Relaxed structures from a DFT study of CH2CC adsorbed on Ru/Si-terminated CsCl-type RuSi(110)

They can include metastable forms and reference structures, such as a clean host or a free molecule. Learned potentials proposed many of the starting structures, and made any amorphous part.

A slab (C3H2Ru32Si32), relaxed in rev-vdW-DF2 with the first 32 atoms held:
69
Lattice="10.1525 0 0 -3.3842 9.5719 0 0 0 22.5" pbc="T T F"
Ru 0.846 1.196 6
Si 3.384 1.196 6
Ru 5.922 1.196 6
Si 8.46 1.196 6
Si 0 3.59 6
Ru 2.538 3.59 6
Si 5.076 3.59 6
Ru 7.614 3.59 6
Ru -0.846 5.982 6
Si 1.692 5.982 6
Ru 4.23 5.982 6
Si 6.768 5.982 6
Si -1.692 8.375 6
Ru 0.846 8.375 6
Si 3.384 8.375 6
Ru 5.922 8.375 6
Si 0 0 8.072
Ru 2.538 0 8.072
Si 5.076 0 8.072
Ru 7.614 0 8.072
Ru -0.846 2.393 8.072
Si 1.692 2.393 8.072
Ru 4.23 2.393 8.072
Si 6.768 2.393 8.072
Si -1.692 4.786 8.072
Ru 0.846 4.786 8.072
Si 3.384 4.786 8.072
Ru 5.922 4.786 8.072
Ru -2.538 7.179 8.072
Si 0 7.179 8.072
Ru 2.538 7.179 8.072
Si 5.076 7.179 8.072
Ru 5.904 1.201 10.078
Ru 2.538 3.575 10.082
Ru 7.585 3.596 10.078
Ru -0.861 5.976 10.094
Ru 4.231 5.987 10.089
Ru 0.852 8.36 10.09
Ru 5.947 8.373 10.142
Ru 0.841 1.171 10.157
Si 3.393 1.209 10.152
Si 8.428 1.218 10.17
Si -0.001 3.6 10.16
Si 5.073 3.591 10.185
Si 1.702 5.977 10.185
Si 6.764 5.973 10.179
Si -1.671 8.385 10.181
Si 3.379 8.374 10.17
Ru 7.538 0.012 12.113
Ru 4.212 2.372 12.123
Ru 9.269 2.486 12.109
Ru 0.871 4.745 12.118
Ru 5.91 4.81 12.125
Ru 2.575 7.175 12.137
Si 6.757 2.412 12.233
Si 3.382 4.77 12.239
Ru -2.409 7.143 12.185
Si 0.101 7.097 12.229
Si 5.119 7.212 12.234
Ru -0.745 9.501 12.175
Si 9.919 0.201 12.329
Si 1.678 2.343 12.267
Si -1.667 4.824 12.344
Si 1.677 9.552 12.362
C -2.352 8.953 13.38
C -2.404 7.88 14.231
C -2.415 7.418 15.479
H 7.661 6.356 15.703
H -2.338 8.113 16.32

A slab (C3H2Ru32Si32), relaxed in rev-vdW-DF2 with the first 32 atoms held:
69
Lattice="10.1525 0 0 -3.3842 9.5719 0 0 0 22.5" pbc="T T F"
Ru 0.846 1.196 6
Si 3.384 1.196 6
Ru 5.922 1.196 6
Si 8.46 1.196 6
Si 0 3.59 6
Ru 2.538 3.59 6
Si 5.076 3.59 6
Ru 7.614 3.59 6
Ru -0.846 5.982 6
Si 1.692 5.982 6
Ru 4.23 5.982 6
Si 6.768 5.982 6
Si -1.692 8.375 6
Ru 0.846 8.375 6
Si 3.384 8.375 6
Ru 5.922 8.375 6
Si 0 0 8.072
Ru 2.538 0 8.072
Si 5.076 0 8.072
Ru 7.614 0 8.072
Ru -0.846 2.393 8.072
Si 1.692 2.393 8.072
Ru 4.23 2.393 8.072
Si 6.768 2.393 8.072
Si -1.692 4.786 8.072
Ru 0.846 4.786 8.072
Si 3.384 4.786 8.072
Ru 5.922 4.786 8.072
Ru -2.538 7.179 8.072
Si 0 7.179 8.072
Ru 2.538 7.179 8.072
Si 5.076 7.179 8.072
Ru 4.257 5.99 10.043
Ru 0.815 1.186 10.081
Ru 5.911 1.18 10.089
Si -0.023 3.569 10.138
Ru 2.497 3.561 10.057
Ru 7.601 3.574 10.089
Ru -0.83 5.961 10.139
Ru 5.909 8.385 10.085
Si 3.386 1.21 10.169
Si 8.463 1.194 10.191
Si 5.048 3.619 10.21
Si 1.736 5.969 10.176
Si 6.766 5.981 10.172
Ru 0.823 8.345 10.15
Si -1.718 8.396 10.177
Si 3.393 8.39 10.153
Ru 2.513 0.092 12.122
Ru -0.82 2.441 12.118
Ru 4.252 2.398 12.136
Ru 2.646 7.105 12.121
Ru 7.557 7.198 12.123
Ru 4.216 9.561 12.124
Si -0.009 0.027 12.209
Si 6.789 2.379 12.197
Ru 0.961 4.77 12.179
Ru 5.969 4.787 12.153
Si 1.766 2.47 12.293
Si -1.644 4.84 12.274
Si 5.045 7.093 12.329
Si 1.673 9.546 12.266
Si -0.197 7.368 12.375
Si 3.581 4.712 12.917
C 1.062 6.582 13.46
C 1.649 5.499 13.991
C 2.773 4.98 14.738
H 2.611 3.989 15.178
H 3.278 5.68 15.418

A slab (C3H2Ru32Si32), relaxed in rev-vdW-DF2 with the first 32 atoms held:
69
Lattice="10.1525 0 0 -3.3842 9.5719 0 0 0 22.5" pbc="T T F"
Ru 0.846 1.196 6
Si 3.384 1.196 6
Ru 5.922 1.196 6
Si 8.46 1.196 6
Si 0 3.59 6
Ru 2.538 3.59 6
Si 5.076 3.59 6
Ru 7.614 3.59 6
Ru -0.846 5.982 6
Si 1.692 5.982 6
Ru 4.23 5.982 6
Si 6.768 5.982 6
Si -1.692 8.375 6
Ru 0.846 8.375 6
Si 3.384 8.375 6
Ru 5.922 8.375 6
Si 0 0 8.072
Ru 2.538 0 8.072
Si 5.076 0 8.072
Ru 7.614 0 8.072
Ru -0.846 2.393 8.072
Si 1.692 2.393 8.072
Ru 4.23 2.393 8.072
Si 6.768 2.393 8.072
Si -1.692 4.786 8.072
Ru 0.846 4.786 8.072
Si 3.384 4.786 8.072
Ru 5.922 4.786 8.072
Ru -2.538 7.179 8.072
Si 0 7.179 8.072
Ru 2.538 7.179 8.072
Si 5.076 7.179 8.072
Ru 5.901 1.214 10.071
Ru 2.537 3.579 10.082
Ru 7.596 3.611 10.073
Ru -0.865 5.993 10.118
Ru 4.245 5.985 10.078
Ru 0.854 8.384 10.101
Ru 0.874 1.166 10.173
Si 3.392 1.191 10.177
Si 8.409 1.232 10.158
Si 0.004 3.595 10.152
Si 5.067 3.581 10.168
Si 1.724 5.963 10.178
Si 6.758 5.974 10.195
Si -1.686 8.368 10.199
Si 3.384 8.367 10.153
Ru 5.97 8.358 10.181
Ru 7.498 0.002 12.098
Ru 4.192 2.371 12.123
Ru 9.26 2.496 12.098
Ru 0.855 4.751 12.113
Ru 5.892 4.763 12.122
Si 0.175 7.109 12.134
Ru 2.617 7.167 12.122
Si 9.847 0.223 12.23
Si 6.739 2.388 12.249
Si 3.371 4.772 12.247
Ru -0.777 9.389 12.249
Si 1.679 2.36 12.273
Si 8.456 4.791 12.284
Ru -2.46 7.122 12.292
Si 5.129 7.187 12.289
Si 1.671 9.541 12.367
C -2.56 9.039 13.376
C -1.598 8.335 13.98
C -1.653 7.06 14.552
H -0.741 6.497 14.758
H 7.623 6.794 15.149

A slab (C3H2Ru32Si32), relaxed in rev-vdW-DF2 with the first 32 atoms held:
69
Lattice="10.1525 0 0 -3.3842 9.5719 0 0 0 22.5" pbc="T T F"
Ru 0.846 1.196 6
Si 3.384 1.196 6
Ru 5.922 1.196 6
Si 8.46 1.196 6
Si 0 3.59 6
Ru 2.538 3.59 6
Si 5.076 3.59 6
Ru 7.614 3.59 6
Ru -0.846 5.982 6
Si 1.692 5.982 6
Ru 4.23 5.982 6
Si 6.768 5.982 6
Si -1.692 8.375 6
Ru 0.846 8.375 6
Si 3.384 8.375 6
Ru 5.922 8.375 6
Si 0 0 8.072
Ru 2.538 0 8.072
Si 5.076 0 8.072
Ru 7.614 0 8.072
Ru -0.846 2.393 8.072
Si 1.692 2.393 8.072
Ru 4.23 2.393 8.072
Si 6.768 2.393 8.072
Si -1.692 4.786 8.072
Ru 0.846 4.786 8.072
Si 3.384 4.786 8.072
Ru 5.922 4.786 8.072
Ru -2.538 7.179 8.072
Si 0 7.179 8.072
Ru 2.538 7.179 8.072
Si 5.076 7.179 8.072
Ru 4.238 6.008 10.047
Ru 5.94 1.193 10.068
Ru 2.553 3.564 10.134
Ru 7.591 3.619 10.076
Ru -0.859 6.001 10.083
Ru 0.847 8.366 10.104
Ru 5.942 8.396 10.084
Ru 0.873 1.2 10.161
Si 3.393 1.169 10.181
Si 8.442 1.185 10.155
Si -0.036 3.618 10.162
Si 5.067 3.611 10.18
Si 1.711 5.961 10.178
Si 6.761 5.993 10.175
Si -1.692 8.37 10.182
Si 3.39 8.365 10.175
Ru 4.381 2.304 12.149
Ru 9.182 2.385 12.096
Ru 0.808 4.83 12.115
Ru 5.862 4.825 12.117
Ru 2.556 7.123 12.133
Ru -2.543 7.199 12.127
Ru 4.258 9.542 12.124
Si 0.015 0.003 12.25
Si 1.385 2.495 12.24
Si 8.413 4.776 12.249
Si 5.06 7.167 12.247
Si 1.793 9.474 12.239
Ru -0.721 9.554 12.208
Si 6.761 2.376 12.312
Si -0.004 7.203 12.292
Si 3.31 4.693 12.636
C 2.635 1.708 13.394
C 3.436 2.634 13.977
C 3.354 3.868 14.649
H 4.292 4.352 14.941
H 2.521 4.041 15.342

A slab (C3H2Ru32Si32), relaxed in rev-vdW-DF2 with the first 32 atoms held:
69
Lattice="10.1525 0 0 -3.3842 9.5719 0 0 0 22.5" pbc="T T F"
Ru 0.846 1.196 6
Si 3.384 1.196 6
Ru 5.922 1.196 6
Si 8.46 1.196 6
Si 0 3.59 6
Ru 2.538 3.59 6
Si 5.076 3.59 6
Ru 7.614 3.59 6
Ru -0.846 5.982 6
Si 1.692 5.982 6
Ru 4.23 5.982 6
Si 6.768 5.982 6
Si -1.692 8.375 6
Ru 0.846 8.375 6
Si 3.384 8.375 6
Ru 5.922 8.375 6
Si 0 0 8.072
Ru 2.538 0 8.072
Si 5.076 0 8.072
Ru 7.614 0 8.072
Ru -0.846 2.393 8.072
Si 1.692 2.393 8.072
Ru 4.23 2.393 8.072
Si 6.768 2.393 8.072
Si -1.692 4.786 8.072
Ru 0.846 4.786 8.072
Si 3.384 4.786 8.072
Ru 5.922 4.786 8.072
Ru -2.538 7.179 8.072
Si 0 7.179 8.072
Ru 2.538 7.179 8.072
Si 5.076 7.179 8.072
Ru 5.914 1.188 10.101
Ru 2.523 3.586 10.078
Ru 7.632 3.579 10.118
Ru -0.828 5.961 10.073
Ru 4.232 5.993 10.081
Ru 0.867 8.358 10.071
Ru 0.798 1.214 10.181
Si 3.384 1.205 10.153
Si 8.454 1.204 10.2
Si 0.01 3.598 10.195
Si 5.044 3.609 10.177
Si 1.701 5.99 10.168
Si 6.764 5.978 10.152
Si -1.641 8.34 10.158
Si 3.376 8.381 10.177
Ru 5.894 8.406 10.173
Ru 4.151 2.404 12.122
Si 6.592 2.462 12.134
Ru 0.876 4.81 12.123
Ru 5.913 4.821 12.113
Ru -2.492 7.076 12.098
Ru 2.577 7.2 12.123
Ru -0.73 9.569 12.098
Ru 7.545 0.182 12.249
Si 3.397 4.8 12.247
Si 0.029 7.184 12.25
Si -3.08 9.349 12.232
Si 1.639 2.385 12.29
Ru 9.229 2.45 12.291
Si -1.689 4.78 12.284
Si 5.09 7.212 12.274
Si 5.097 0.03 12.364
C 9.328 0.534 13.377
C 8.364 1.238 13.98
C 8.417 2.514 14.55
H 7.503 3.076 14.753
H -0.86 2.78 15.15
